Relaxed structures from a DFT study of the Pd3Si-terminated Fe2P-type Pd2Si(0001) / 7.4 Cl atoms per nm² / Pd3Si2-terminated Fe2P-type Pd2Si(0001) junction

They can include metastable forms and reference structures, such as a clean host or a free molecule. Learned potentials proposed many of the starting structures, and made any amorphous part.

The stack (Cl8Pd126Si63), relaxed in r2SCAN under constraints:
197
Lattice="11.2092 0 0 -5.6046 9.7074 0 0 0 39" pbc="T T F"
Si 7.473 0 6.5
Pd 1.868 0.689 6.5
Pd 5.267 1.274 6.5
Pd 9.679 1.274 6.5
Si 1.868 3.236 6.5
Pd 7.473 3.925 6.5
Pd -0.338 4.509 6.5
Pd 4.074 4.509 6.5
Si -3.736 6.472 6.5
Pd 1.868 7.16 6.5
Pd -1.531 7.745 6.5
Pd 5.267 7.745 6.5
Si 0 0 8.251
Si 3.736 0 8.251
Pd 7.473 1.713 8.251
Pd 0.385 2.379 8.251
Pd 3.352 2.379 8.251
Si -1.868 3.236 8.251
Si 5.605 3.236 8.251
Pd 1.868 4.949 8.251
Pd -2.253 5.615 8.251
Pd 5.989 5.615 8.251
Si 0 6.472 8.251
Si 3.736 6.472 8.251
Pd -3.736 8.185 8.251
Pd 0.385 8.851 8.251
Pd 3.352 8.851 8.251
Si 7.473 0 10.001
Pd 1.868 0.689 10.001
Pd 5.267 1.274 10.001
Pd 9.679 1.274 10.001
Si 1.868 3.236 10.001
Pd 7.473 3.925 10.001
Pd -0.338 4.509 10.001
Pd 4.074 4.509 10.001
Si -3.736 6.472 10.001
Pd 1.868 7.16 10.001
Pd -1.531 7.745 10.001
Pd 5.267 7.745 10.001
Pd 7.471 1.725 11.745
Si 5.608 3.251 11.728
Pd 5.994 5.634 11.743
Si -0.006 6.461 11.741
Si 3.741 6.473 11.732
Pd -3.734 8.171 11.747
Si -5.598 9.702 11.727
Si -1.874 9.703 11.738
Pd 0.397 2.377 11.768
Pd 3.36 2.375 11.753
Si -1.862 3.246 11.751
Pd 1.881 4.941 11.764
Pd -2.269 5.618 11.767
Pd 0.368 8.85 11.756
Pd 3.35 8.849 11.755
Si 7.461 0.014 13.472
Pd 1.912 0.64 13.506
Pd 5.279 1.294 13.503
Pd 9.671 1.29 13.454
Si 1.909 3.22 13.478
Pd 7.422 3.947 13.505
Pd -0.347 4.532 13.51
Pd 4.144 4.493 13.504
Si 7.447 6.48 13.53
Pd 1.846 7.154 13.463
Pd -1.556 7.732 13.518
Pd 5.294 7.749 13.503
Si 3.767 0.009 15.195
Pd 7.515 1.746 15.228
Pd 0.431 2.31 15.191
Si -1.827 3.235 15.225
Si 5.612 3.223 15.233
Pd 1.962 4.947 15.198
Si 0.003 6.446 15.239
Si 3.755 6.513 15.192
Pd 0.39 8.814 15.22
Pd 3.348 8.851 15.2
Si 5.588 9.673 15.197
Pd 3.326 2.399 15.281
Pd -2.328 5.626 15.307
Pd 5.959 5.628 15.348
Pd -3.744 8.2 15.344
Pd 5.317 1.247 16.821
Pd 9.706 1.222 16.843
Pd -0.278 4.478 16.765
Si 1.795 3.254 16.875
Pd 1.916 7.156 16.865
Pd 7.424 3.959 17.018
Pd -1.535 7.728 16.958
Pd 5.287 7.74 17.018
Si 1.865 9.706 16.974
Si 7.464 6.423 17.247
Cl 5.633 3.027 18.628
Cl 0.059 6.303 18.644
Cl -1.664 9.702 18.591
Cl -1.802 3.146 18.686
Cl 3.723 6.485 18.65
Cl 5.546 9.662 18.69
Cl 2.129 2.921 18.897
Pd -3.615 7.997 19.013
Cl 2.058 9.627 19.101
Pd -2.923 5.36 19.465
Pd 3.458 0.072 21.087
Pd 5.06 2.789 21.117
Pd -0.527 5.925 21.104
Pd 6.38 6.59 21.063
Si -2.53 7.309 21.091
Pd 9.158 3.284 21.232
Pd 3.421 6.523 21.172
Pd 1.032 3.304 21.281
Si 6.968 4.299 21.316
Pd 5.054 9.271 21.265
Pd 6.58 0.063 21.406
Si 1.349 0.913 21.7
Si 3.247 4.23 21.66
Si 1.223 7.428 21.749
Si 8.771 0.992 21.881
Si 4.98 0.984 22.845
Si -0.556 4.244 22.881
Pd -2.724 5.552 22.925
Si 5.06 7.408 22.865
Pd -0.825 8.09 22.892
Pd -3.855 8.516 22.915
Pd -0.483 1.719 23.048
Pd 2.913 2.229 22.993
Pd 7.145 2.41 22.966
Pd 5.195 4.9 22.959
Pd 1.628 5.446 23.025
Pd 2.904 8.609 23.037
Pd 6.51 0.093 24.643
Pd 3.568 0.119 24.737
Pd 9.178 3.365 24.714
Pd -0.543 5.913 24.741
Pd 3.607 6.537 24.745
Pd 6.53 6.575 24.748
Pd 5.105 9.138 24.711
Si 8.788 0.959 24.776
Pd 5.046 2.664 24.766
Pd 0.948 3.358 24.776
Si 6.926 4.204 24.836
Si -2.423 7.43 24.807
Si 1.328 7.426 24.818
Si 1.332 0.97 24.866
Si 3.204 4.184 24.875
Si 5.079 0.94 26.48
Pd -0.574 1.648 26.494
Pd 2.86 2.222 26.528
Pd 7.283 2.194 26.48
Si -0.559 4.2 26.49
Pd 5.081 4.884 26.521
Pd -2.747 5.477 26.499
Pd 1.656 5.486 26.518
Si 5.061 7.443 26.488
Pd -0.536 8.128 26.491
Pd -3.934 8.692 26.505
Pd 2.857 8.72 26.468
Pd 3.579 0.103 28.25
Pd 6.546 0.103 28.25
Si 1.326 0.959 28.25
Si 8.799 0.959 28.25
Pd 5.063 2.672 28.25
Pd 0.942 3.338 28.25
Pd 9.184 3.338 28.25
Si 3.194 4.195 28.25
Si 6.931 4.195 28.25
Pd -0.542 5.908 28.25
Pd 3.579 6.574 28.25
Pd 6.546 6.574 28.25
Si -2.41 7.431 28.25
Si 1.326 7.431 28.25
Pd 5.063 9.144 28.25
Si 5.063 0.959 30
Pd -0.542 1.648 30
Pd 2.857 2.233 30
Pd 7.268 2.233 30
Si -0.542 4.195 30
Pd 5.063 4.884 30
Pd -2.748 5.468 30
Pd 1.664 5.468 30
Si 5.063 7.431 30
Pd -0.542 8.12 30
Pd -3.941 8.704 30
Pd 2.857 8.704 30
Pd 3.579 0.103 31.751
Pd 6.546 0.103 31.751
Si 1.326 0.959 31.751
Si 8.799 0.959 31.751
Pd 5.063 2.672 31.751
Pd 0.942 3.338 31.751
Pd 9.184 3.338 31.751
Si 3.194 4.195 31.751
Si 6.931 4.195 31.751
Pd -0.542 5.908 31.751
Pd 3.579 6.574 31.751
Pd 6.546 6.574 31.751
Si -2.41 7.431 31.751
Si 1.326 7.431 31.751
Pd 5.063 9.144 31.751

The stack (Cl8Pd128Si64), relaxed in r2SCAN under constraints:
200
Lattice="11.2092 0 0 -5.6046 9.7074 0 0 0 39" pbc="T T F"
Si 7.473 0 6.5
Pd 1.868 0.689 6.5
Pd 5.267 1.274 6.5
Pd 9.679 1.274 6.5
Si 1.868 3.236 6.5
Pd 7.473 3.925 6.5
Pd -0.338 4.509 6.5
Pd 4.074 4.509 6.5
Si -3.736 6.472 6.5
Pd 1.868 7.16 6.5
Pd -1.531 7.745 6.5
Pd 5.267 7.745 6.5
Si 0 0 8.251
Si 3.736 0 8.251
Pd 7.473 1.713 8.251
Pd 0.385 2.379 8.251
Pd 3.352 2.379 8.251
Si -1.868 3.236 8.251
Si 5.605 3.236 8.251
Pd 1.868 4.949 8.251
Pd -2.253 5.615 8.251
Pd 5.989 5.615 8.251
Si 0 6.472 8.251
Si 3.736 6.472 8.251
Pd -3.736 8.185 8.251
Pd 0.385 8.851 8.251
Pd 3.352 8.851 8.251
Si 7.473 0 10.001
Pd 1.868 0.689 10.001
Pd 5.267 1.274 10.001
Pd 9.679 1.274 10.001
Si 1.868 3.236 10.001
Pd 7.473 3.925 10.001
Pd -0.338 4.509 10.001
Pd 4.074 4.509 10.001
Si -3.736 6.472 10.001
Pd 1.868 7.16 10.001
Pd -1.531 7.745 10.001
Pd 5.267 7.745 10.001
Pd 7.466 1.714 11.74
Pd 1.868 4.945 11.734
Pd -2.268 5.59 11.741
Pd 5.986 5.618 11.741
Si 3.752 0.006 11.765
Pd 0.383 2.366 11.753
Pd 3.361 2.388 11.753
Si 5.607 3.241 11.774
Si 9.337 3.227 11.772
Si -0.003 6.465 11.758
Si 3.733 6.484 11.763
Pd -3.725 8.183 11.752
Pd 0.394 8.859 11.755
Pd 3.348 8.868 11.769
Si 5.607 9.699 11.765
Pd -1.49 7.687 13.444
Si 7.457 0.03 13.51
Pd 1.912 0.691 13.479
Pd 5.28 1.296 13.517
Pd 9.632 1.333 13.507
Si 1.871 3.244 13.472
Pd 7.409 3.899 13.516
Pd -0.341 4.512 13.468
Pd 4.061 4.558 13.482
Si 7.476 6.44 13.471
Pd 1.871 7.141 13.479
Pd 5.276 7.754 13.476
Pd 0.396 2.358 15.22
Pd 1.853 4.919 15.243
Pd -2.267 5.62 15.224
Pd 6.024 5.647 15.248
Pd -3.69 8.168 15.18
Pd 0.367 8.801 15.228
Pd 3.358 8.842 15.212
Si -5.588 9.704 15.242
Si 3.743 0.011 15.273
Pd 7.459 1.743 15.33
Pd 3.348 2.413 15.253
Si -0.021 6.44 15.286
Si 3.742 6.461 15.282
Si 9.349 3.215 15.4
Si 5.601 3.26 15.427
Pd 1.849 0.666 16.886
Pd 5.235 1.158 16.867
Pd 9.665 1.223 16.898
Pd -0.355 4.413 16.915
Pd 4.076 4.539 16.909
Pd 1.881 7.166 16.869
Pd 5.333 7.762 16.867
Si 1.835 3.18 17.014
Pd 7.537 4.063 17.047
Pd -1.594 7.713 16.969
Si 1.858 9.668 17.012
Si -3.737 6.526 17.101
Cl 0.003 6.233 18.802
Cl 5.41 9.426 18.797
Pd 5.925 5.928 18.924
Cl 3.384 6.233 18.87
Cl -2.201 9.438 18.859
Cl 5.188 2.548 19.081
Cl 2.078 3.099 19.152
Pd -2.548 5.871 19.166
Cl 1.818 9.56 19.178
Si 7.031 3.816 19.344
Cl -1.113 2.843 19.422
Pd 8.364 2.629 21.329
Pd 7.019 5.135 21.333
Pd -0.158 5.849 21.279
Pd 5.459 9.115 21.327
Pd 2.941 5.811 21.42
Si 5.236 6.735 21.446
Pd -2.646 9.121 21.356
Pd 1.481 2.065 21.497
Si -0.512 3.484 21.533
Si -2.409 6.743 21.487
Pd 5.439 2.613 21.612
Pd 1.396 8.529 21.571
Si 5.123 0.213 22.004
Si 8.924 0.247 21.976
Si 3.279 3.573 22.139
Si 1.381 0.23 23.048
Pd -0.762 1.658 23.144
Pd -1.996 4.823 23.136
Si 1.37 6.682 23.064
Pd -4.219 7.427 23.118
Si 7.059 3.538 23.173
Pd 1.21 4.237 23.182
Pd 4.941 4.976 23.207
Pd -0.901 7.828 23.167
Pd 3.697 7.869 23.153
Pd 7.048 1.024 23.279
Pd 3.571 1.485 23.298
Pd 2.859 5.856 24.93
Pd 1.408 8.428 24.885
Pd 5.523 9.154 24.899
Si 5.141 0.263 25.023
Si 8.877 0.27 24.999
Pd 1.391 1.978 24.964
Pd 5.517 2.694 24.958
Pd 8.518 2.68 24.971
Pd 7.061 5.235 24.972
Pd -0.068 5.899 25
Si 5.146 6.759 25.021
Pd -2.745 9.099 24.954
Si -0.458 3.525 25.074
Si 3.254 3.504 25.078
Si -2.315 6.746 25.055
Si 1.393 0.268 26.698
Pd 7.011 0.955 26.696
Pd -0.808 1.531 26.726
Pd 3.616 1.531 26.714
Si 7.008 3.511 26.709
Pd 1.411 4.202 26.738
Pd -1.988 4.784 26.743
Pd 4.816 4.818 26.709
Si 1.423 6.766 26.701
Pd -4.232 7.444 26.711
Pd 3.616 8.016 26.69
Pd -0.779 8.051 26.717
Si 5.144 0.277 28.465
Si 8.88 0.277 28.465
Pd 1.407 1.99 28.465
Pd 5.528 2.656 28.465
Pd 8.495 2.656 28.465
Si -0.461 3.513 28.465
Si 3.275 3.513 28.465
Pd 7.012 5.226 28.465
Pd -0.076 5.892 28.465
Pd 2.891 5.892 28.465
Si -2.329 6.749 28.465
Si 5.144 6.749 28.465
Pd 1.407 8.462 28.465
Pd -2.714 9.128 28.465
Pd 5.528 9.128 28.465
Si 1.407 0.277 30.215
Pd 7.012 0.966 30.215
Pd -0.799 1.55 30.215
Pd 3.613 1.551 30.215
Si 7.012 3.513 30.215
Pd 1.407 4.202 30.215
Pd -1.992 4.786 30.215
Pd 4.806 4.786 30.215
Si 1.407 6.749 30.215
Pd -4.197 7.437 30.215
Pd -0.799 8.022 30.215
Pd 3.613 8.022 30.215
Si 5.144 0.277 31.966
Si 8.88 0.277 31.966
Pd 1.407 1.99 31.966
Pd 5.528 2.656 31.966
Pd 8.495 2.656 31.966
Si -0.461 3.513 31.966
Si 3.275 3.513 31.966
Pd 7.012 5.226 31.966
Pd -0.076 5.892 31.966
Pd 2.891 5.892 31.966
Si -2.329 6.749 31.966
Si 5.144 6.749 31.966
Pd 1.407 8.462 31.966
Pd -2.714 9.128 31.966
Pd 5.528 9.128 31.966

The stack (Cl8Pd126Si63), relaxed in r2SCAN under constraints:
197
Lattice="11.2092 0 0 -5.6046 9.7074 0 0 0 39" pbc="T T F"
Si 7.473 0 6.5
Pd 1.868 0.689 6.5
Pd 5.267 1.274 6.5
Pd 9.679 1.274 6.5
Si 1.868 3.236 6.5
Pd 7.473 3.925 6.5
Pd -0.338 4.509 6.5
Pd 4.074 4.509 6.5
Si -3.736 6.472 6.5
Pd 1.868 7.16 6.5
Pd -1.531 7.745 6.5
Pd 5.267 7.745 6.5
Si 0 0 8.251
Si 3.736 0 8.251
Pd 7.473 1.713 8.251
Pd 0.385 2.379 8.251
Pd 3.352 2.379 8.251
Si -1.868 3.236 8.251
Si 5.605 3.236 8.251
Pd 1.868 4.949 8.251
Pd -2.253 5.615 8.251
Pd 5.989 5.615 8.251
Si 0 6.472 8.251
Si 3.736 6.472 8.251
Pd -3.736 8.185 8.251
Pd 0.385 8.851 8.251
Pd 3.352 8.851 8.251
Si 7.473 0 10.001
Pd 1.868 0.689 10.001
Pd 5.267 1.274 10.001
Pd 9.679 1.274 10.001
Si 1.868 3.236 10.001
Pd 7.473 3.925 10.001
Pd -0.338 4.509 10.001
Pd 4.074 4.509 10.001
Si -3.736 6.472 10.001
Pd 1.868 7.16 10.001
Pd -1.531 7.745 10.001
Pd 5.267 7.745 10.001
Pd 0.377 2.378 11.746
Si 5.61 3.233 11.748
Pd 1.871 4.955 11.746
Pd -2.257 5.614 11.749
Pd 5.989 5.616 11.748
Si 0 6.473 11.748
Si 3.74 6.48 11.75
Pd -3.728 8.184 11.748
Si 5.605 9.704 11.747
Si 3.746 0 11.751
Pd 7.475 1.706 11.756
Pd 3.356 2.376 11.753
Si 9.337 3.236 11.752
Pd 0.391 8.852 11.757
Pd 3.347 8.857 11.758
Pd 1.858 0.684 13.473
Pd 5.278 1.267 13.506
Pd 9.67 1.275 13.505
Si 1.863 3.239 13.461
Pd 7.464 3.913 13.492
Pd -0.339 4.521 13.474
Pd 4.077 4.515 13.474
Si -3.735 6.471 13.466
Pd 1.875 7.165 13.504
Pd -1.514 7.738 13.492
Pd 5.271 7.761 13.484
Si 1.87 9.706 13.511
Pd 0.389 2.39 15.227
Pd 3.341 2.386 15.216
Pd 1.864 4.94 15.231
Pd -2.272 5.62 15.225
Pd 5.998 5.626 15.22
Pd -3.729 8.173 15.222
Si 0.019 0.007 15.277
Si 3.732 0.005 15.274
Pd 7.476 1.739 15.285
Si -1.863 3.245 15.286
Si 5.596 3.243 15.281
Si -0.007 6.457 15.291
Si 3.737 6.458 15.273
Pd 0.366 8.83 15.281
Pd 3.388 8.834 15.274
Pd 1.867 0.714 16.902
Pd 5.257 1.271 16.907
Pd 9.677 1.266 16.935
Pd -0.333 4.505 16.9
Pd 4.056 4.5 16.902
Pd 1.88 7.17 16.936
Si 1.881 3.226 16.981
Pd 7.462 4.035 16.991
Si -3.733 6.47 17.008
Pd -1.624 7.691 16.992
Pd 5.369 7.692 16.981
Si 1.889 9.692 16.988
Cl 3.778 0.009 18.748
Cl 5.619 3.194 18.75
Cl -1.829 3.252 18.764
Cl 0.008 6.435 18.766
Cl 3.788 6.503 18.752
Cl 5.609 9.651 18.755
Cl 7.36 0.089 19.116
Cl 1.784 3.312 19.117
Pd 3.985 0.209 21.294
Pd 5.544 2.905 21.294
Pd -1.647 3.427 21.329
Pd -0.059 6.174 21.329
Pd 3.954 6.686 21.298
Pd 5.523 9.4 21.298
Pd -3.189 6.152 21.363
Pd 2.443 2.897 21.507
Pd 2.442 9.37 21.481
Si 5.839 5.261 21.657
Si -3.509 8.485 21.666
Si 0.239 1.997 21.849
Si 7.708 2.036 21.839
Si 0.218 8.479 21.827
Si 2.122 5.257 21.861
Si 4.017 1.989 23.033
Si -1.641 5.256 22.997
Si 4.01 8.464 23.036
Pd 1.834 0.671 23.149
Pd 7.362 4.038 23.138
Pd 4.075 4.537 23.148
Pd 6.137 7.235 23.105
Pd -1.681 7.774 23.138
Pd 6.127 0.769 23.16
Pd 9.593 1.285 23.18
Pd 0.497 4.02 23.152
Pd 1.805 7.226 23.182
Pd 3.976 0.309 24.921
Pd 2.488 2.874 24.857
Pd 5.452 2.862 24.921
Pd -1.657 3.551 24.896
Pd -3.117 6.11 24.884
Pd -0.173 6.119 24.897
Pd 3.976 6.779 24.902
Pd 2.493 9.343 24.908
Pd 5.454 9.333 24.903
Si 0.227 2.022 24.976
Si 7.703 2.016 25.02
Si 2.094 5.255 24.983
Si 5.842 5.253 24.991
Si -3.501 8.485 24.996
Si 0.231 8.491 25.012
Pd 6.174 0.742 26.683
Pd 1.754 0.766 26.663
Pd 9.584 1.327 26.67
Si 3.953 2.026 26.655
Pd 0.567 3.98 26.658
Pd 7.364 3.994 26.674
Pd 3.951 4.56 26.664
Si -1.64 5.255 26.653
Pd 1.765 7.213 26.669
Pd 6.176 7.212 26.672
Pd -1.645 7.795 26.675
Si 3.972 8.486 26.657
Pd 3.967 0.305 28.418
Si 0.23 2.018 28.418
Si 7.703 2.018 28.418
Pd 2.483 2.875 28.418
Pd 5.45 2.875 28.418
Pd -1.638 3.541 28.418
Si 2.099 5.254 28.418
Si 5.835 5.254 28.418
Pd -3.121 6.11 28.418
Pd -0.154 6.11 28.418
Pd 3.967 6.777 28.418
Si -3.506 8.49 28.418
Si 0.23 8.49 28.418
Pd 2.483 9.346 28.418
Pd 5.45 9.346 28.418
Pd 1.761 0.745 30.169
Pd 6.173 0.745 30.169
Pd 9.571 1.329 30.169
Si 3.967 2.018 30.169
Pd 0.568 3.98 30.169
Pd 7.366 3.98 30.169
Pd 3.967 4.565 30.169
Si -1.638 5.254 30.169
Pd 1.761 7.216 30.169
Pd 6.173 7.216 30.169
Pd -1.638 7.801 30.169
Si 3.967 8.49 30.169
Pd 3.967 0.305 31.919
Si 0.23 2.018 31.919
Si 7.703 2.018 31.919
Pd 2.483 2.875 31.919
Pd 5.45 2.875 31.919
Pd -1.638 3.541 31.919
Si 2.099 5.254 31.919
Si 5.835 5.254 31.919
Pd -3.121 6.11 31.919
Pd -0.154 6.11 31.919
Pd 3.967 6.777 31.919
Si -3.506 8.49 31.919
Si 0.23 8.49 31.919
Pd 2.483 9.346 31.919
Pd 5.45 9.346 31.919

The stack (Cl8Pd126Si63), relaxed in r2SCAN under constraints:
197
Lattice="11.2092 0 0 -5.6046 9.7074 0 0 0 39" pbc="T T F"
Si 7.473 0 6.5
Pd 1.868 0.689 6.5
Pd 5.267 1.274 6.5
Pd 9.679 1.274 6.5
Si 1.868 3.236 6.5
Pd 7.473 3.925 6.5
Pd -0.338 4.509 6.5
Pd 4.074 4.509 6.5
Si -3.736 6.472 6.5
Pd 1.868 7.16 6.5
Pd -1.531 7.745 6.5
Pd 5.267 7.745 6.5
Si 0 0 8.251
Si 3.736 0 8.251
Pd 7.473 1.713 8.251
Pd 0.385 2.379 8.251
Pd 3.352 2.379 8.251
Si -1.868 3.236 8.251
Si 5.605 3.236 8.251
Pd 1.868 4.949 8.251
Pd -2.253 5.615 8.251
Pd 5.989 5.615 8.251
Si 0 6.472 8.251
Si 3.736 6.472 8.251
Pd -3.736 8.185 8.251
Pd 0.385 8.851 8.251
Pd 3.352 8.851 8.251
Si 7.473 0 10.001
Pd 1.868 0.689 10.001
Pd 5.267 1.274 10.001
Pd 9.679 1.274 10.001
Si 1.868 3.236 10.001
Pd 7.473 3.925 10.001
Pd -0.338 4.509 10.001
Pd 4.074 4.509 10.001
Si -3.736 6.472 10.001
Pd 1.868 7.16 10.001
Pd -1.531 7.745 10.001
Pd 5.267 7.745 10.001
Si 0.016 0.003 11.746
Si 3.733 0.008 11.742
Si -1.86 3.241 11.734
Si 5.598 3.232 11.728
Pd 5.991 5.61 11.748
Si 0.003 6.465 11.741
Si 3.745 6.459 11.744
Pd 3.369 8.848 11.738
Pd 7.494 1.712 11.755
Pd 0.383 2.389 11.753
Pd 3.321 2.392 11.751
Pd 1.864 4.946 11.761
Pd -2.251 5.614 11.76
Pd -3.738 8.182 11.752
Pd 0.39 8.84 11.775
Pd 5.237 1.332 13.433
Pd 1.837 0.7 13.508
Pd 9.742 1.243 13.521
Si 1.844 3.242 13.518
Pd 7.464 3.932 13.481
Pd -0.329 4.5 13.523
Pd 4.068 4.502 13.509
Si 7.463 6.467 13.499
Pd 1.958 7.134 13.515
Pd -1.561 7.742 13.483
Pd 5.264 7.722 13.491
Si 1.92 9.698 13.454
Si 0.027 6.519 15.113
Pd 0.368 8.906 15.12
Si 3.72 0.037 15.244
Pd 7.431 1.698 15.166
Si 9.315 3.192 15.163
Pd -2.197 5.577 15.249
Pd 3.303 2.395 15.28
Si 5.563 3.212 15.257
Pd 1.827 4.895 15.336
Pd 5.987 5.576 15.263
Si 3.721 6.454 15.335
Pd -3.734 8.213 15.255
Pd 3.379 8.859 15.253
Si 0.012 0.049 15.35
Pd 0.412 2.465 15.362
Pd 1.802 7.226 16.814
Pd -1.482 7.732 16.837
Pd 5.298 1.234 16.889
Pd 9.61 1.314 16.856
Pd 7.544 3.886 16.9
Si -3.709 6.45 16.946
Pd 5.327 7.698 16.929
Pd 1.887 0.767 17.013
Pd 4.04 4.436 16.981
Si 1.842 9.688 16.952
Si 1.903 3.238 17.25
Cl 0.072 6.468 18.561
Cl -1.682 3.076 18.67
Cl 5.75 3.127 18.709
Cl 3.992 6.311 18.731
Cl -1.737 9.537 18.706
Cl -5.464 9.523 18.758
Cl 7.71 0.014 19.087
Cl -3.425 6.34 19.054
Pd 0.794 4.027 19.233
Pd 1.673 2.291 21.133
Si 2.054 4.677 21.138
Pd 4.26 5.675 21.143
Pd 0.1 6.209 21.117
Pd -1.378 2.466 21.236
Pd -1.434 8.919 21.23
Pd 5.768 2.975 21.252
Pd 5.745 9.379 21.257
Pd 7.304 5.663 21.407
Pd 1.703 8.871 21.43
Si 3.879 1.588 21.614
Si -1.659 4.764 21.735
Si 7.625 1.553 21.807
Si 3.846 7.938 21.787
Si -3.587 8.04 21.775
Si 0.182 1.555 22.895
Pd 3.468 3.634 22.947
Si 5.683 4.762 22.931
Pd 2.243 6.494 22.946
Si 0.121 7.94 22.908
Pd 0.351 4.079 22.96
Pd 9.25 0.303 23.06
Pd 2.363 0.352 23.059
Pd 5.677 0.807 23.051
Pd 7.945 3.543 23.084
Pd -1.995 6.754 23.07
Pd 5.727 7.277 23.1
Pd 1.657 8.822 24.714
Si 7.638 1.533 24.819
Pd -1.286 2.434 24.761
Pd 1.642 2.395 24.794
Pd 5.726 3.065 24.759
Pd 4.272 5.628 24.812
Pd 7.23 5.632 24.813
Pd 0.146 6.298 24.81
Pd -1.32 8.855 24.815
Pd -5.426 9.548 24.807
Si 3.887 1.535 24.896
Si -1.715 4.784 24.917
Si 2.018 4.771 24.875
Si -3.573 8.014 24.92
Si 3.907 8.01 24.895
Pd 9.144 0.292 26.531
Pd 5.812 0.847 26.536
Si 0.153 1.55 26.543
Pd 7.953 3.471 26.545
Si 5.76 4.759 26.545
Si 0.183 8.022 26.54
Pd 2.368 0.279 26.572
Pd 3.555 3.504 26.56
Pd 0.168 4.087 26.564
Pd -2.045 6.743 26.576
Pd 2.363 6.747 26.558
Pd 5.758 7.32 26.571
Si 3.896 1.541 28.307
Si 7.632 1.541 28.307
Pd -1.324 2.397 28.307
Pd 1.643 2.397 28.307
Pd 5.764 3.063 28.307
Si -1.709 4.776 28.307
Si 2.028 4.776 28.307
Pd 4.28 5.633 28.307
Pd 7.247 5.633 28.307
Pd 0.159 6.299 28.307
Si -3.577 8.012 28.307
Si 3.896 8.012 28.307
Pd -1.324 8.869 28.307
Pd 1.643 8.869 28.307
Pd -5.445 9.535 28.307
Pd 2.365 0.267 30.058
Pd 9.163 0.267 30.058
Pd 5.764 0.852 30.058
Si 0.159 1.541 30.058
Pd 3.558 3.503 30.058
Pd 7.97 3.503 30.058
Pd 0.159 4.088 30.058
Si 5.764 4.776 30.058
Pd -2.046 6.739 30.058
Pd 2.365 6.739 30.058
Pd 5.764 7.323 30.058
Si 0.159 8.012 30.058
Si 3.896 1.541 31.808
Si 7.632 1.541 31.808
Pd -1.324 2.397 31.808
Pd 1.643 2.397 31.808
Pd 5.764 3.063 31.808
Si -1.709 4.776 31.808
Si 2.028 4.776 31.808
Pd 4.28 5.633 31.808
Pd 7.247 5.633 31.808
Pd 0.159 6.299 31.808
Si -3.577 8.012 31.808
Si 3.896 8.012 31.808
Pd -1.324 8.869 31.808
Pd 1.643 8.869 31.808
Pd -5.445 9.535 31.808
